Relaxed surfaces of BaFe2S4 (P4/nbm)

Miller indices refer to the conventional cell with roughly a = 7.9 Å, c = 5.6 Å. A slab's termination, or an adsorbate's site, needn't be the most stable one. Unless it was free, the lattice is the bulk crystal's, which may come from another functional.

A (100) slab (4 Ba, 8 Fe and 16 S atoms), relaxed in r2SCAN:
28
Lattice="5.6044 0 0 0 7.8783 0 0 0 30.0885" pbc="T T F"
S 1.398 1.309 7.905
S 4.207 6.569 7.905
Fe 0 0 9.052
Fe 2.802 0 9.071
Ba 0 3.939 9.275
S 4.214 1.236 10.328
S 1.391 6.642 10.328
S 1.399 2.707 11.872
S 4.205 5.171 11.872
Ba 0 0 13.024
Fe 0 3.939 13.115
Fe 2.802 3.939 13.115
S 4.21 2.7 14.341
S 1.394 5.178 14.341
S 1.394 1.239 15.747
S 4.21 6.639 15.747
Fe 0 0 16.973
Fe 2.802 0 16.973
Ba 0 3.939 17.064
S 4.205 1.232 18.216
S 1.399 6.646 18.216
S 1.391 2.703 19.76
S 4.214 5.175 19.76
Ba 0 0 20.814
Fe 0 3.939 21.036
Fe 2.802 3.939 21.017
S 4.207 2.63 22.184
S 1.398 5.249 22.184

A (310) slab (10 Ba, 20 Fe and 40 S atoms), relaxed in r2SCAN with the first 38 atoms held:
70
Lattice="5.6044 0 0 0 24.9133 0 0 0 31.3823" pbc="T T F"
S 4.209 5.3 12.736
S 1.396 17.756 12.736
S 4.209 9.501 12.883
S 1.396 21.958 12.883
Ba 0 0 13.2
Ba 0 12.457 13.2
S 1.396 2.956 13.517
S 4.209 15.412 13.517
S 1.396 7.157 13.664
S 4.209 19.613 13.664
Fe 0 8.72 14.445
Fe 2.802 8.72 14.445
Fe 0 21.176 14.445
Fe 2.802 21.176 14.445
S 1.396 10.282 15.227
S 4.209 22.739 15.227
S 4.209 2.027 15.374
S 1.396 14.484 15.374
Ba 0 4.983 15.691
Ba 0 17.439 15.691
S 4.209 7.938 16.008
S 1.396 20.395 16.008
S 4.209 12.139 16.155
S 1.396 24.596 16.155
Fe 0 1.246 16.937
Fe 2.802 1.246 16.937
Fe 0 13.702 16.937
Fe 2.802 13.702 16.937
S 1.396 2.808 17.718
S 4.209 15.265 17.718
S 1.396 7.01 17.865
S 4.209 19.466 17.865
Ba 0 9.965 18.182
Ba 0 22.422 18.182
S 4.209 0.464 18.5
S 1.396 12.921 18.5
S 4.209 4.666 18.647
S 1.396 17.122 18.647
S 4.269 24.357 7.863
S 1.45 21.873 8.65
Ba 0.004 2.163 8.709
Fe 0.052 23.439 9.377
Fe 2.859 23.45 9.378
S 1.457 0.066 10.269
S 1.381 4.403 10.312
S 4.211 17.04 10.395
Ba 0.081 19.833 10.849
S 4.255 22.698 10.951
S 1.402 14.588 11.202
S 4.181 2.109 11.286
Fe 2.808 16.18 11.935
Fe 5.602 16.17 11.922
Fe 2.793 3.776 11.97
Fe 5.596 3.771 11.973
Fe 2.796 6.242 19.447
Fe 0.008 18.65 19.409
Fe 2.811 18.646 19.413
Fe 0.003 6.252 19.46
S 1.423 20.312 20.099
S 4.203 7.833 20.18
S 1.349 24.639 20.43
Ba 5.523 2.59 20.534
S 1.394 5.382 20.987
S 4.223 18.015 21.069
S 4.146 22.357 21.109
Fe 2.745 23.886 22.003
Fe 5.552 23.896 22.003
S 4.154 0.548 22.733
Ba 5.591 20.259 22.672
S 1.335 22.976 23.516
